Relaxed surfaces of HgTe (F-43m)

Miller indices refer to the conventional cell with roughly a = 6.6 Å. A slab's termination, or an adsorbate's site, needn't be the most stable one. Unless it was free, the lattice is the bulk crystal's, which may come from another functional.

A (100) slab (10 Hg and 10 Te atoms), relaxed in r2SCAN:
20
Lattice="6.5729 0 0 0 6.5729 0 0 0 30.6922" pbc="T T F"
Hg 0 0 8.537
Te 1.864 1.858 8.7
Te 4.709 4.715 8.7
Hg 3.286 0 10.41
Hg 0 3.286 10.393
Te 4.965 1.617 12.064
Te 1.608 4.956 12.064
Hg 3.286 3.286 13.624
Hg 0 0 13.782
Te 1.692 1.643 15.346
Te 4.881 4.93 15.346
Hg 0 3.286 16.911
Hg 3.286 0 17.068
Te 4.965 1.67 18.628
Te 1.608 4.903 18.628
Hg 0 0 20.299
Hg 3.286 3.286 20.282
Te 1.864 1.429 21.992
Te 4.709 5.144 21.992
Hg 0 3.286 22.155

A (100) slab (5 Hg and 5 Te atoms), relaxed in r2SCAN with the first 4 atoms held:
10
Lattice="4.6477 0 0 0 4.6477 0 0 0 29.049" pbc="T T F"
Hg 0 0 12.06
Te 0 2.324 13.703
Hg 2.324 2.324 15.346
Te 2.324 0 16.989
Te 0 2.324 7.217
Hg 2.324 2.324 8.704
Te 2.324 0 10.479
Hg 0 0 18.6
Te 0 2.324 20.285
Hg 2.324 2.324 21.976

A (110) slab (7 Hg and 7 Te atoms), relaxed in r2SCAN:
14
Lattice="4.6477 0 0 0 6.5729 0 0 0 28.2032" pbc="T T F"
Te 2.324 1.648 6.912
Hg 0 0.359 7.756
Hg 2.324 3.177 9.256
Te 0 4.817 9.548
Te 2.324 1.611 11.727
Hg 0 6.555 11.856
Hg 2.324 3.186 14.102
Te 0 4.843 14.102
Hg 0 6.555 16.348
Te 2.324 1.611 16.476
Te 0 4.817 18.656
Hg 2.324 3.177 18.947
Hg 0 0.359 20.447
Te 2.324 1.648 21.291

A (211) slab (12 Hg and 12 Te atoms), relaxed in r2SCAN with the first 8 atoms held:
24
Lattice="4.6477 0 0 0 11.3846 0 0 0 29.0185" pbc="T T F"
Te 0 4.744 12.497
Hg 0 7.59 12.497
Te 2.324 0.949 13.838
Hg 2.324 3.795 13.838
Hg 0 0 15.18
Te 0 8.538 15.18
Te 2.324 4.744 16.522
Hg 2.324 7.59 16.522
Te 0.003 8.36 6.816
Te 2.316 4.594 8.205
Hg 2.328 7.394 8.248
Hg 0.006 10.545 8.264
Hg 4.639 4.376 9.703
Te 0.01 1.12 10.029
Te 2.328 8.43 11.034
Hg 2.337 11.241 11.212
Te 0.026 0.9 17.886
Hg 0.02 3.745 17.882
Te 2.812 8.584 19.18
Hg 2.302 0.092 19.378
Hg 0.905 6.883 19.969
Te 3.957 4.791 20.512
Hg 0.491 2.528 21.529
Te 2.65 0.98 22.021

A (210) slab (22 Hg and 22 Te atoms), relaxed in r2SCAN with the first 22 atoms held:
44
Lattice="8.0501 0 0 -2.6834 12.0004 0 0 0 30.4272" pbc="T T F"
Te 0 1.8 11.539
Te 2.683 7.8 11.539
Hg 5.367 1.2 12.274
Hg 0 7.2 12.274
Te 4.025 3.6 13.009
Te -1.342 9.6 13.009
Hg 1.342 3 13.744
Hg 4.025 9 13.744
Te 0 5.4 14.479
Te 2.683 11.4 14.479
Hg 5.367 4.8 15.214
Hg 0 10.8 15.214
Te 1.342 1.2 15.948
Te 4.025 7.2 15.948
Hg 6.708 0.6 16.683
Hg 1.342 6.6 16.683
Te 5.367 3 17.418
Te 0 9 17.418
Hg 2.683 2.4 18.153
Hg 5.367 8.4 18.153
Te 1.342 4.8 18.888
Te 4.025 10.8 18.888
Te 6.987 1.826 6.961
Hg 4.761 2.886 7.898
Te 2.707 4.534 8.425
Te 5.34 10.434 8.458
Hg 0.474 2.919 8.935
Hg 6.164 8.016 9.143
Hg 2.985 10.083 9.933
Te 3.975 0.243 9.957
Te -1.185 5.661 10.142
Hg 4.052 5.323 10.783
Hg -1.256 11.42 10.817
Hg 6.726 4.127 19.643
Hg 1.301 10.167 19.666
Te 5.054 6.453 20.24
Te 2.795 0.649 20.414
Hg 0.006 0.59 20.559
Hg -0.89 7.571 21.366
Hg 2.181 5.812 21.492
Te 6.906 2.606 22.032
Te 1.463 8.548 22.026
Hg 4.186 2.635 22.227
Te 2.338 4.059 23.538
